Relaxed structures from a DFT study of interstitial Pd at the coherent twin boundary on (111) in Si (Fd-3m)

They can include metastable forms, forms that only their symmetry keeps from distorting, and reference structures, such as a clean host or a free molecule. Many lattices were held, and may come from another functional. Learned potentials proposed many of the starting structures, and made any amorphous part.

A periodic cell with the fault and a point defect at one site (1 Pd and 288 Si atoms), relaxed in r2SCAN:
289
Lattice="11.54 -6.6626 0 0 13.3252 0 0 0 37.7229" pbc="T T T"
Si 5.768 -3.331 2.329
Si 9.612 -3.331 2.327
Si 3.847 -0.001 2.332
Si 7.695 0 2.331
Si 1.923 3.331 2.334
Si 5.774 3.331 2.327
Si 9.618 3.332 2.329
Si -0.001 6.656 2.327
Si 3.847 6.656 2.327
Si 7.691 6.662 2.331
Si 1.923 9.987 2.324
Si -0.001 13.324 2.332
Si 11.534 -4.439 3.11
Si 5.772 -1.109 3.116
Si 9.616 -1.113 3.116
Si 3.852 2.223 3.11
Si 7.697 2.222 3.112
Si 5.77 5.55 3.116
Si 1.923 5.552 3.118
Si 9.615 5.553 3.116
Si 0 8.876 3.106
Si 3.847 8.876 3.106
Si 7.69 8.884 3.112
Si 1.923 12.207 3.108
Si 11.533 -4.44 5.463
Si 5.774 -1.109 5.471
Si 9.617 -1.115 5.472
Si 3.853 2.222 5.463
Si 7.7 2.221 5.466
Si 11.539 2.208 5.457
Si 5.769 5.547 5.472
Si 1.923 5.554 5.474
Si 9.613 5.554 5.471
Si 3.847 8.87 5.457
Si 7.686 8.884 5.466
Si 1.923 12.188 5.46
Si 1.923 1.094 6.196
Si 11.531 4.423 6.235
Si 3.856 11.086 6.235
Si 9.609 -5.547 6.253
Si 7.693 -2.222 6.258
Si 5.778 1.116 6.253
Si 9.618 1.105 6.255
Si 0.002 4.442 6.259
Si 3.844 4.442 6.259
Si 7.694 4.44 6.258
Si 1.923 7.776 6.259
Si 5.768 7.768 6.255
Si 1.923 1.164 8.513
Si 9.565 -5.507 8.606
Si 7.686 -2.212 8.614
Si 9.622 1.106 8.61
Si 5.821 1.156 8.606
Si 11.509 4.421 8.58
Si 0.005 4.466 8.614
Si 3.841 4.465 8.614
Si 7.7 4.451 8.613
Si 1.923 7.801 8.616
Si 5.764 7.768 8.61
Si 3.877 11.083 8.581
Si 3.962 -0.027 9.328
Si 11.425 6.635 9.328
Si 9.618 -3.297 9.407
Si 7.708 0.006 9.406
Si 9.608 3.316 9.404
Si 1.923 3.352 9.395
Si 5.769 3.366 9.407
Si 0.007 6.682 9.405
Si 3.839 6.682 9.405
Si 7.678 6.669 9.406
Si 1.923 10.032 9.402
Si 5.779 9.979 9.405
Pd 1.923 0.029 10.593
Si 9.618 -3.297 11.78
Si 7.708 0.007 11.78
Si 9.608 3.316 11.782
Si 1.923 3.352 11.792
Si 5.769 3.366 11.78
Si 0.007 6.682 11.782
Si 3.839 6.682 11.781
Si 7.678 6.669 11.781
Si 1.923 10.032 11.785
Si 5.779 9.979 11.782
Si 3.962 -0.027 11.858
Si 11.425 6.635 11.858
Si 9.566 -5.507 12.58
Si 7.686 -2.211 12.573
Si 9.622 1.106 12.576
Si 5.82 1.156 12.58
Si 11.509 4.421 12.606
Si 0.005 4.465 12.573
Si 3.841 4.466 12.573
Si 7.7 4.451 12.573
Si 1.923 7.801 12.57
Si 5.764 7.769 12.576
Si 3.877 11.084 12.606
Si 1.923 1.164 12.673
Si 9.609 -5.546 14.934
Si 7.693 -2.222 14.928
Si 5.778 1.116 14.934
Si 9.618 1.106 14.932
Si 0.002 4.442 14.928
Si 3.844 4.442 14.928
Si 7.693 4.441 14.928
Si 1.923 7.776 14.928
Si 5.768 7.768 14.932
Si 1.923 1.094 14.99
Si 11.531 4.424 14.951
Si 3.855 11.086 14.951
Si 11.533 -4.44 15.723
Si 5.774 -1.109 15.715
Si 9.617 -1.115 15.714
Si 3.853 2.223 15.723
Si 7.7 2.222 15.72
Si 11.539 2.208 15.73
Si 5.769 5.548 15.714
Si 1.923 5.555 15.712
Si 9.613 5.554 15.716
Si 3.847 8.871 15.73
Si 7.686 8.884 15.72
Si 1.923 12.189 15.726
Si 7.69 -4.441 18.074
Si 11.534 -4.439 18.076
Si 5.772 -1.109 18.07
Si 9.616 -1.113 18.07
Si 3.852 2.223 18.076
Si 7.696 2.222 18.074
Si 5.77 5.55 18.07
Si 1.923 5.552 18.068
Si 9.615 5.554 18.07
Si 0 8.876 18.081
Si 3.847 8.876 18.081
Si 1.923 12.207 18.078
Si 5.768 -3.33 18.857
Si 9.612 -3.331 18.86
Si -0.001 -0.001 18.854
Si 3.847 -0.001 18.854
Si 7.695 0 18.855
Si 1.923 3.331 18.853
Si 5.774 3.332 18.86
Si 9.618 3.332 18.857
Si -0.001 6.657 18.86
Si 3.847 6.656 18.86
Si 7.691 6.662 18.855
Si 1.923 9.987 18.862
Si 5.769 -3.331 21.211
Si 9.614 -3.332 21.213
Si 3.846 -0.001 21.209
Si 7.694 -0.001 21.21
Si 1.923 3.331 21.208
Si 5.771 3.331 21.213
Si 9.617 3.331 21.211
Si -0.001 6.659 21.213
Si 3.846 6.659 21.213
Si 7.692 6.662 21.21
Si 1.923 9.991 21.214
Si -0.001 13.324 21.209
Si 7.692 -2.221 21.995
Si 1.923 1.11 21.992
Si 5.77 1.109 21.993
Si 9.616 1.11 21.993
Si -0.001 4.439 21.995
Si 3.846 4.439 21.995
Si 7.694 4.442 21.995
Si 1.923 7.769 21.995
Si 5.769 7.772 21.993
Si 9.615 7.772 21.993
Si -0.001 11.103 21.994
Si 3.846 11.104 21.994
Si 3.846 -2.222 24.348
Si 7.692 -2.222 24.349
Si 1.923 1.109 24.346
Si 5.769 1.109 24.347
Si 9.616 1.109 24.347
Si -0.001 4.44 24.349
Si 3.846 4.44 24.349
Si 7.693 4.441 24.349
Si 1.923 7.771 24.349
Si 5.769 7.772 24.347
Si 9.616 7.772 24.347
Si -0.001 11.104 24.348
Si 5.769 -1.112 25.131
Si 9.616 -1.112 25.13
Si -0.001 2.219 25.13
Si 3.846 2.219 25.13
Si 7.692 2.22 25.13
Si 1.922 5.55 25.131
Si 5.769 5.551 25.13
Si 9.616 5.551 25.131
Si -0.001 8.882 25.13
Si 3.846 8.882 25.13
Si 7.692 8.882 25.13
Si 1.922 12.214 25.13
Si 1.923 -1.111 27.482
Si 5.769 -1.112 27.482
Si 9.616 -1.111 27.482
Si -0.001 2.219 27.482
Si 3.846 2.219 27.482
Si 7.693 2.22 27.482
Si 1.923 5.551 27.483
Si 5.769 5.551 27.482
Si 9.616 5.551 27.482
Si -0.001 8.882 27.482
Si 3.846 8.883 27.482
Si 7.693 8.882 27.482
Si 9.616 -3.333 28.268
Si 3.846 -0.001 28.268
Si 7.693 -0.001 28.268
Si 1.922 3.33 28.268
Si 5.769 3.33 28.269
Si 9.616 3.33 28.268
Si -0.001 6.661 28.269
Si 3.846 6.661 28.268
Si 7.692 6.661 28.268
Si 1.922 9.993 28.268
Si 5.769 9.993 28.269
Si -0.001 13.324 28.269
Si 9.616 -3.332 30.641
Si 3.846 -0.001 30.641
Si 7.693 -0.001 30.641
Si 1.923 3.33 30.641
Si 5.769 3.33 30.641
Si 9.616 3.33 30.641
Si -0.001 6.662 30.641
Si 3.846 6.662 30.641
Si 7.693 6.662 30.641
Si 1.923 9.993 30.641
Si 5.769 9.993 30.641
Si -0.001 13.324 30.641
Si 7.693 -4.443 31.427
Si 1.923 -1.111 31.428
Si 5.769 -1.111 31.427
Si 9.616 -1.111 31.427
Si 0 2.219 31.427
Si 3.846 2.219 31.427
Si 7.693 2.22 31.427
Si 1.923 5.551 31.427
Si 5.769 5.551 31.427
Si 9.616 5.551 31.427
Si 0 8.883 31.427
Si 3.846 8.882 31.427
Si 1.923 -1.111 33.779
Si 5.769 -1.112 33.778
Si 9.616 -1.112 33.779
Si -0.001 2.219 33.779
Si 3.846 2.219 33.779
Si 7.693 2.219 33.779
Si 1.923 5.55 33.778
Si 5.769 5.551 33.779
Si 9.616 5.551 33.778
Si -0.001 8.882 33.779
Si 3.846 8.882 33.779
Si 7.693 8.882 33.779
Si 3.846 -2.222 34.561
Si 7.692 -2.222 34.561
Si 1.923 1.109 34.563
Si 5.77 1.109 34.562
Si 9.616 1.109 34.562
Si 0 4.44 34.561
Si 3.846 4.44 34.561
Si 7.693 4.441 34.561
Si 1.923 7.771 34.561
Si 5.769 7.772 34.562
Si 9.616 7.771 34.562
Si 0 11.103 34.561
Si 7.692 -2.221 36.914
Si 1.923 1.109 36.918
Si 5.77 1.109 36.916
Si 9.617 1.109 36.916
Si -0.001 4.438 36.914
Si 3.846 4.438 36.914
Si 7.694 4.441 36.914
Si 1.923 7.769 36.914
Si 5.769 7.772 36.916
Si 9.616 7.771 36.916
Si 0 11.103 36.915
Si 3.846 11.103 36.915
Si 5.769 -3.331 37.699
Si 9.614 -3.332 37.696
Si 3.847 -0.001 37.701
Si 7.694 -0.001 37.7
Si 1.923 3.33 37.701
Si 5.772 3.331 37.697
Si 9.617 3.331 37.699
Si -0.001 6.658 37.697
Si 3.847 6.658 37.697
Si 7.692 6.662 37.7
Si 1.923 9.99 37.695
Si -0.001 13.324 37.701

A periodic cell with the fault and a point defect at one site (1 Pd and 288 Si atoms), relaxed in r2SCAN:
289
Lattice="11.54 -6.6626 0 0 13.3252 0 0 0 37.7229" pbc="T T T"
Pd 3.845 2.22 0.787
Si 9.615 -3.331 2.342
Si 7.695 -0.001 2.341
Si 9.619 3.332 2.342
Si -0.001 6.663 2.342
Si 3.847 6.664 2.341
Si 7.695 6.664 2.342
Si 1.923 9.992 2.342
Si 5.77 9.992 2.342
Si -0.001 13.324 2.341
Si 3.847 -0.017 2.354
Si 1.909 3.339 2.354
Si 5.785 3.339 2.355
Si 7.694 -4.442 3.127
Si 11.536 -4.445 3.128
Si 5.776 -1.113 3.128
Si 9.617 -1.111 3.127
Si 7.699 2.217 3.128
Si 1.925 5.558 3.128
Si 5.77 5.558 3.128
Si 9.617 5.552 3.127
Si 0 8.883 3.127
Si 3.847 8.884 3.127
Si 1.919 12.213 3.128
Si 3.848 2.221 3.236
Si 7.693 -4.443 5.484
Si 11.537 -4.443 5.484
Si 5.771 -1.113 5.484
Si 9.616 -1.111 5.483
Si 7.696 2.22 5.484
Si 1.922 5.554 5.484
Si 5.771 5.554 5.484
Si 9.617 5.552 5.483
Si 0 8.883 5.483
Si 3.846 8.882 5.483
Si 1.922 12.212 5.484
Si 3.847 2.22 5.56
Si 3.847 -2.222 6.268
Si 7.695 -2.222 6.27
Si 1.911 1.103 6.284
Si 5.783 1.102 6.284
Si 9.618 1.109 6.27
Si 0 4.441 6.268
Si 7.694 4.441 6.268
Si 3.847 4.456 6.284
Si 1.923 7.773 6.27
Si 5.77 7.774 6.27
Si 9.616 7.772 6.27
Si -0.001 11.103 6.27
Si 7.694 -2.222 8.623
Si 1.917 1.106 8.633
Si 5.775 1.106 8.634
Si 9.617 1.109 8.623
Si -0.001 4.441 8.622
Si 3.846 4.447 8.633
Si 7.693 4.441 8.622
Si 11.538 4.44 8.623
Si 1.923 7.773 8.623
Si 5.769 7.773 8.623
Si 9.615 7.771 8.623
Si 3.846 11.103 8.621
Si 5.77 -3.331 9.41
Si 9.617 -3.333 9.41
Si 3.846 -0.002 9.412
Si 7.697 -0.004 9.416
Si 1.922 3.331 9.412
Si 5.771 3.331 9.412
Si 9.616 3.33 9.41
Si 0 6.662 9.41
Si 3.846 6.667 9.416
Si 7.692 6.662 9.41
Si 11.535 6.659 9.416
Si 1.922 9.994 9.41
Si 5.769 -3.331 11.784
Si 9.616 -3.333 11.784
Si 3.845 -0.001 11.785
Si 7.694 -0.002 11.788
Si 1.922 3.331 11.785
Si 5.77 3.331 11.785
Si 9.615 3.33 11.784
Si 0 6.662 11.784
Si 3.846 6.664 11.788
Si 7.692 6.662 11.784
Si 11.537 6.661 11.788
Si 1.922 9.994 11.784
Si 7.693 -2.223 12.573
Si 11.538 -2.222 12.572
Si 1.922 1.11 12.571
Si 5.769 1.109 12.571
Si 9.617 1.11 12.573
Si 3.845 4.441 12.572
Si 7.692 4.441 12.572
Si 11.538 4.44 12.573
Si 1.921 7.773 12.573
Si 5.769 7.773 12.573
Si 9.614 7.772 12.573
Si 3.845 11.103 12.572
Si 9.616 -5.552 14.925
Si 3.847 -2.221 14.925
Si 7.693 -2.222 14.925
Si 1.923 1.11 14.924
Si 5.77 1.11 14.924
Si 9.617 1.11 14.925
Si 0 4.442 14.925
Si 3.847 4.441 14.924
Si 7.693 4.442 14.925
Si 1.923 7.773 14.925
Si 5.77 7.773 14.925
Si 0 11.104 14.925
Si 7.693 -4.442 15.709
Si 1.923 -1.111 15.708
Si 5.77 -1.111 15.708
Si 9.616 -1.111 15.708
Si 0 2.221 15.708
Si 3.846 2.22 15.707
Si 7.693 2.221 15.708
Si 1.923 5.552 15.708
Si 5.77 5.552 15.708
Si 9.616 5.552 15.708
Si 0 8.883 15.709
Si 3.846 8.883 15.708
Si 7.694 -4.441 18.063
Si 1.924 -1.11 18.062
Si 5.77 -1.11 18.062
Si 9.617 -1.11 18.062
Si 0 2.221 18.062
Si 3.847 2.221 18.062
Si 7.694 2.221 18.062
Si 1.924 5.553 18.062
Si 5.77 5.553 18.062
Si 9.617 5.553 18.063
Si 0 8.884 18.063
Si 3.847 8.884 18.063
Si 5.77 -3.331 18.847
Si 9.617 -3.331 18.846
Si 0 0 18.846
Si 3.847 0 18.846
Si 7.693 0 18.846
Si 1.923 3.332 18.846
Si 5.77 3.332 18.846
Si 9.617 3.332 18.847
Si 0 6.663 18.847
Si 3.847 6.663 18.846
Si 7.693 6.663 18.847
Si 1.923 9.994 18.847
Si 5.77 -3.33 21.201
Si 9.617 -3.33 21.201
Si 0.001 0.001 21.201
Si 3.847 0.001 21.201
Si 7.694 0.001 21.201
Si 1.924 3.332 21.201
Si 5.77 3.332 21.201
Si 9.617 3.333 21.201
Si 0 6.664 21.201
Si 3.847 6.664 21.201
Si 7.694 6.664 21.201
Si 1.924 9.995 21.201
Si 9.617 -5.551 21.985
Si 3.847 -2.22 21.985
Si 7.694 -2.22 21.985
Si 1.924 1.112 21.985
Si 5.77 1.112 21.985
Si 9.617 1.112 21.985
Si 0 4.443 21.985
Si 3.847 4.443 21.985
Si 7.694 4.443 21.985
Si 1.924 7.774 21.985
Si 5.77 7.774 21.985
Si 0 11.105 21.985
Si 9.618 -5.551 24.339
Si 3.848 -2.22 24.339
Si 7.694 -2.22 24.339
Si 1.924 1.112 24.34
Si 5.771 1.112 24.34
Si 9.617 1.111 24.339
Si 0.001 4.443 24.339
Si 3.848 4.443 24.339
Si 7.694 4.443 24.339
Si 1.924 7.774 24.339
Si 5.771 7.774 24.339
Si 0.001 11.106 24.339
Si 7.694 -4.441 25.122
Si 1.924 -1.11 25.122
Si 5.77 -1.11 25.122
Si 9.617 -1.109 25.123
Si 0.001 2.222 25.122
Si 3.847 2.222 25.123
Si 7.694 2.222 25.122
Si 1.924 5.553 25.122
Si 5.771 5.553 25.122
Si 9.617 5.553 25.122
Si 0.001 8.884 25.122
Si 3.847 8.884 25.122
Si 7.695 -4.44 27.474
Si 1.925 -1.11 27.475
Si 5.771 -1.11 27.475
Si 9.618 -1.109 27.475
Si 0.001 2.223 27.475
Si 3.848 2.222 27.476
Si 7.695 2.223 27.475
Si 1.924 5.553 27.475
Si 5.772 5.553 27.475
Si 9.618 5.553 27.475
Si 0.001 8.884 27.474
Si 3.848 8.884 27.475
Si 5.771 -3.331 28.262
Si 9.617 -3.33 28.262
Si 0.002 0.001 28.261
Si 3.847 0.001 28.263
Si 7.693 0.001 28.26
Si 1.924 3.332 28.263
Si 5.771 3.332 28.263
Si 9.618 3.332 28.262
Si 0.001 6.664 28.262
Si 3.848 6.662 28.26
Si 7.695 6.664 28.262
Si 1.924 9.994 28.262
Si 5.771 -3.332 30.635
Si 9.617 -3.33 30.635
Si 0.003 0.002 30.633
Si 3.847 0 30.636
Si 7.691 0.002 30.633
Si 1.924 3.332 30.636
Si 5.771 3.332 30.636
Si 9.619 3.333 30.635
Si 0 6.664 30.635
Si 3.847 6.66 30.633
Si 7.695 6.664 30.635
Si 1.924 9.993 30.635
Si 7.694 -4.441 31.424
Si 1.925 -1.111 31.422
Si 5.771 -1.111 31.422
Si 9.614 -1.107 31.418
Si 0 2.222 31.422
Si 3.848 2.222 31.423
Si 7.696 2.223 31.422
Si 1.923 5.553 31.422
Si 5.772 5.554 31.422
Si 9.621 5.555 31.419
Si 0.001 8.884 31.425
Si 3.848 8.88 31.419
Si 7.694 -4.441 33.778
Si 1.924 -1.111 33.775
Si 5.77 -1.111 33.775
Si 9.609 -1.106 33.77
Si 0 2.221 33.775
Si 3.847 2.221 33.776
Si 7.695 2.222 33.775
Si 1.923 5.553 33.775
Si 5.771 5.553 33.775
Si 9.625 5.557 33.77
Si 0 8.884 33.778
Si 3.847 8.875 33.77
Si 11.532 -2.216 34.546
Si 7.702 4.447 34.546
Si 3.847 11.095 34.546
Si 9.618 -5.55 34.562
Si 7.692 -2.22 34.562
Si 1.925 1.111 34.556
Si 5.77 1.111 34.556
Si 9.616 1.112 34.562
Si 3.847 4.442 34.556
Si 1.923 7.772 34.562
Si 5.772 7.772 34.562
Si 0.003 11.105 34.562
Si 9.623 -5.546 36.918
Si 7.685 -2.219 36.918
Si 11.483 -2.189 36.896
Si 1.911 1.103 36.906
Si 5.784 1.102 36.906
Si 9.612 1.117 36.919
Si 3.847 4.458 36.906
Si 7.75 4.474 36.896
Si 1.921 7.765 36.918
Si 5.774 7.765 36.919
Si 3.846 11.039 36.896
Si 0.008 11.106 36.919
Si 9.6 -3.331 37.708
Si 3.848 -0.094 37.671
Si -0.001 -0.001 37.709
Si 7.696 -0.001 37.71
Si 11.532 0.013 37.708
Si 9.633 3.332 37.708
Si 1.843 3.379 37.671
Si 5.851 3.378 37.672
Si 3.847 6.665 37.709
Si 7.703 6.676 37.708
Si 1.916 9.98 37.708
Si 5.777 9.98 37.708

A periodic cell with the fault and a point defect at one site (1 Pd and 288 Si atoms), relaxed in r2SCAN:
289
Lattice="11.54 -6.6626 0 0 13.3252 0 0 0 37.7229" pbc="T T T"
Pd 1.907 1.12 1.543
Si 9.611 -3.328 2.336
Si 7.705 0.002 2.338
Si 11.528 0.017 2.338
Si 5.769 3.334 2.336
Si 9.604 3.32 2.338
Si 3.851 6.68 2.338
Si 7.672 6.664 2.337
Si 1.92 9.993 2.336
Si 5.775 9.984 2.337
Si 3.921 -0.043 2.372
Si 1.92 3.431 2.375
Si 11.453 6.616 2.375
Si 11.522 -4.431 3.139
Si 5.821 -1.139 3.149
Si 9.621 -1.11 3.127
Si 3.856 2.232 3.139
Si 7.685 2.217 3.127
Si 11.533 2.232 3.127
Si 5.758 5.552 3.127
Si 3.846 8.894 3.128
Si 7.694 8.88 3.127
Si 1.919 12.201 3.139
Si 9.554 5.522 3.15
Si 1.919 5.622 3.15
Si 7.69 -4.44 5.483
Si 11.537 -4.439 5.489
Si 1.919 -1.107 5.489
Si 5.774 -1.112 5.5
Si 9.615 -1.108 5.483
Si 3.842 2.223 5.489
Si 7.689 2.221 5.484
Si 11.536 2.225 5.484
Si 1.92 5.565 5.501
Si 5.764 5.555 5.484
Si 9.604 5.55 5.5
Si 3.844 8.888 5.484
Si 9.612 -5.55 6.271
Si 3.843 -2.218 6.271
Si 7.697 -2.222 6.276
Si 11.536 -2.217 6.27
Si 1.919 1.113 6.27
Si 5.767 1.113 6.271
Si 9.613 1.113 6.268
Si 3.843 4.445 6.271
Si 7.682 4.44 6.276
Si 11.536 4.444 6.271
Si 1.92 7.785 6.277
Si 5.767 7.776 6.268
Si 9.612 -5.55 8.624
Si 3.844 -2.218 8.624
Si 7.693 -2.22 8.627
Si 11.536 -2.216 8.623
Si 1.919 1.113 8.622
Si 5.767 1.112 8.624
Si 9.613 1.113 8.621
Si 3.843 4.446 8.623
Si 7.685 4.442 8.627
Si 11.535 4.444 8.624
Si 1.92 7.781 8.628
Si 5.766 7.776 8.621
Si 11.536 -6.66 9.41
Si 5.768 -3.329 9.411
Si 9.616 -3.33 9.413
Si 3.843 0.003 9.41
Si 7.691 0.002 9.411
Si 11.536 0.004 9.411
Si 1.92 3.335 9.409
Si 5.764 3.333 9.413
Si 9.612 3.334 9.411
Si 3.843 6.667 9.411
Si 7.688 6.665 9.411
Si 1.92 10 9.413
Si 11.537 -6.66 11.783
Si 5.768 -3.329 11.785
Si 9.615 -3.329 11.785
Si 3.844 0.003 11.783
Si 7.691 0.003 11.784
Si 11.537 0.004 11.784
Si 1.92 3.334 11.783
Si 5.766 3.334 11.786
Si 9.613 3.334 11.784
Si 3.844 6.666 11.784
Si 7.69 6.665 11.784
Si 1.92 9.998 11.786
Si 9.613 -5.55 12.571
Si 3.844 -2.218 12.571
Si 7.691 -2.218 12.571
Si 11.537 -2.218 12.571
Si 1.92 1.113 12.57
Si 5.767 1.112 12.571
Si 9.613 1.113 12.572
Si 3.843 4.445 12.571
Si 7.69 4.444 12.571
Si 11.536 4.445 12.571
Si 1.92 7.776 12.571
Si 5.767 7.776 12.572
Si 9.613 -5.549 14.924
Si 3.844 -2.218 14.924
Si 7.69 -2.218 14.924
Si 11.537 -2.217 14.924
Si 1.92 1.114 14.923
Si 5.767 1.113 14.924
Si 9.614 1.114 14.924
Si 3.843 4.445 14.924
Si 7.69 4.445 14.924
Si 11.537 4.445 14.924
Si 1.92 7.776 14.924
Si 5.767 7.776 14.924
Si 7.69 -4.439 15.707
Si 11.537 -4.439 15.706
Si 1.92 -1.107 15.706
Si 5.767 -1.107 15.707
Si 9.613 -1.107 15.707
Si 3.843 2.224 15.706
Si 7.69 2.224 15.707
Si 11.537 2.224 15.707
Si 1.92 5.555 15.707
Si 5.767 5.555 15.707
Si 9.613 5.555 15.707
Si 3.843 8.887 15.707
Si 7.69 -4.439 18.061
Si 11.537 -4.439 18.061
Si 1.92 -1.107 18.061
Si 5.767 -1.107 18.061
Si 9.613 -1.107 18.061
Si 3.843 2.224 18.061
Si 7.69 2.224 18.061
Si 11.537 2.224 18.061
Si 1.92 5.555 18.061
Si 5.767 5.555 18.061
Si 9.613 5.555 18.061
Si 3.843 8.887 18.061
Si 11.536 -6.66 18.845
Si 5.766 -3.328 18.845
Si 9.613 -3.328 18.845
Si 3.843 0.003 18.845
Si 7.69 0.003 18.845
Si 11.536 0.003 18.845
Si 1.92 3.334 18.845
Si 5.766 3.334 18.845
Si 9.613 3.334 18.845
Si 3.843 6.666 18.845
Si 7.69 6.666 18.845
Si 1.92 9.997 18.845
Si 11.537 -6.66 21.2
Si 5.767 -3.329 21.199
Si 9.614 -3.329 21.199
Si 3.844 0.002 21.2
Si 7.69 0.002 21.199
Si 11.537 0.002 21.199
Si 1.921 3.334 21.199
Si 5.767 3.334 21.2
Si 9.614 3.334 21.199
Si 3.844 6.665 21.199
Si 7.69 6.665 21.199
Si 1.92 9.997 21.2
Si 9.614 -5.55 21.983
Si 3.844 -2.218 21.984
Si 7.69 -2.218 21.983
Si 11.537 -2.218 21.983
Si 1.92 1.113 21.983
Si 5.767 1.113 21.984
Si 9.614 1.113 21.982
Si 3.844 4.444 21.984
Si 7.69 4.444 21.983
Si 11.537 4.444 21.984
Si 1.92 7.776 21.984
Si 5.767 7.775 21.983
Si 9.614 -5.55 24.338
Si 3.845 -2.219 24.338
Si 7.691 -2.219 24.337
Si 11.538 -2.219 24.338
Si 1.921 1.112 24.338
Si 5.768 1.112 24.338
Si 9.615 1.112 24.336
Si 3.845 4.443 24.338
Si 7.691 4.443 24.338
Si 11.538 4.443 24.338
Si 1.921 7.775 24.338
Si 5.768 7.775 24.336
Si 7.69 -4.44 25.12
Si 11.537 -4.44 25.121
Si 1.921 -1.109 25.121
Si 5.768 -1.109 25.121
Si 9.614 -1.108 25.12
Si 3.844 2.222 25.121
Si 7.692 2.222 25.12
Si 11.537 2.222 25.121
Si 1.921 5.554 25.121
Si 5.768 5.554 25.12
Si 9.614 5.554 25.121
Si 3.845 8.885 25.121
Si 7.69 -4.441 27.472
Si 11.538 -4.441 27.473
Si 1.922 -1.11 27.474
Si 5.769 -1.11 27.473
Si 9.615 -1.108 27.472
Si 3.846 2.222 27.474
Si 7.693 2.221 27.473
Si 11.537 2.221 27.473
Si 1.922 5.553 27.473
Si 5.769 5.554 27.473
Si 9.615 5.553 27.473
Si 3.846 8.883 27.473
Si 11.538 -6.662 28.26
Si 5.768 -3.331 28.262
Si 9.613 -3.329 28.257
Si 3.846 0 28.26
Si 7.691 0.001 28.262
Si 11.538 0 28.261
Si 1.922 3.333 28.26
Si 5.77 3.333 28.257
Si 9.615 3.332 28.261
Si 3.845 6.663 28.261
Si 7.692 6.664 28.261
Si 1.921 9.992 28.258
Si 5.767 -3.331 30.635
Si 9.61 -3.328 30.629
Si 3.845 0 30.634
Si 7.691 0.002 30.635
Si 11.537 0 30.635
Si 1.921 3.334 30.633
Si 5.772 3.335 30.629
Si 9.615 3.332 30.635
Si 3.845 6.663 30.635
Si 7.691 6.664 30.635
Si 11.536 6.663 30.633
Si 1.921 9.99 30.629
Si 7.69 -4.44 31.423
Si 11.533 -4.438 31.412
Si 5.768 -1.11 31.424
Si 9.614 -1.109 31.423
Si 3.85 2.225 31.412
Si 7.692 2.222 31.423
Si 11.538 2.221 31.423
Si 1.921 5.554 31.424
Si 5.769 5.554 31.422
Si 9.614 5.553 31.424
Si 3.844 8.883 31.423
Si 1.921 12.21 31.412
Si 7.689 -4.44 33.776
Si 11.524 -4.433 33.762
Si 5.767 -1.109 33.778
Si 9.612 -1.108 33.776
Si 3.856 2.229 33.762
Si 7.691 2.222 33.776
Si 11.537 2.221 33.776
Si 1.92 5.554 33.778
Si 5.768 5.554 33.776
Si 9.613 5.553 33.777
Si 3.844 8.884 33.776
Si 1.92 12.202 33.762
Si 1.92 1.113 34.487
Si 7.69 -2.22 34.562
Si 11.536 -2.217 34.562
Si 5.769 1.112 34.561
Si 9.614 1.112 34.562
Si 3.845 4.445 34.561
Si 7.69 4.443 34.562
Si 11.536 4.441 34.561
Si 1.92 7.774 34.562
Si 5.767 7.774 34.562
Si 9.611 7.775 34.561
Si 3.844 11.103 34.561
Si 1.921 1.111 36.812
Si 9.609 -5.547 36.918
Si 7.689 -2.219 36.918
Si 11.531 -2.217 36.918
Si 5.771 1.116 36.917
Si 9.614 1.112 36.918
Si 3.85 4.445 36.917
Si 7.691 4.443 36.918
Si 11.538 4.437 36.917
Si 1.921 7.774 36.918
Si 5.767 7.775 36.918
Si 3.842 11.1 36.917
Si 5.768 -3.331 37.704
Si 9.612 -3.328 37.704
Si 3.858 -0.007 37.691
Si 7.692 0.002 37.704
Si 11.537 0.004 37.704
Si 5.769 3.334 37.704
Si 9.613 3.332 37.704
Si 1.921 3.35 37.692
Si 3.845 6.666 37.704
Si 7.689 6.664 37.704
Si 11.522 6.655 37.692
Si 1.92 9.993 37.705
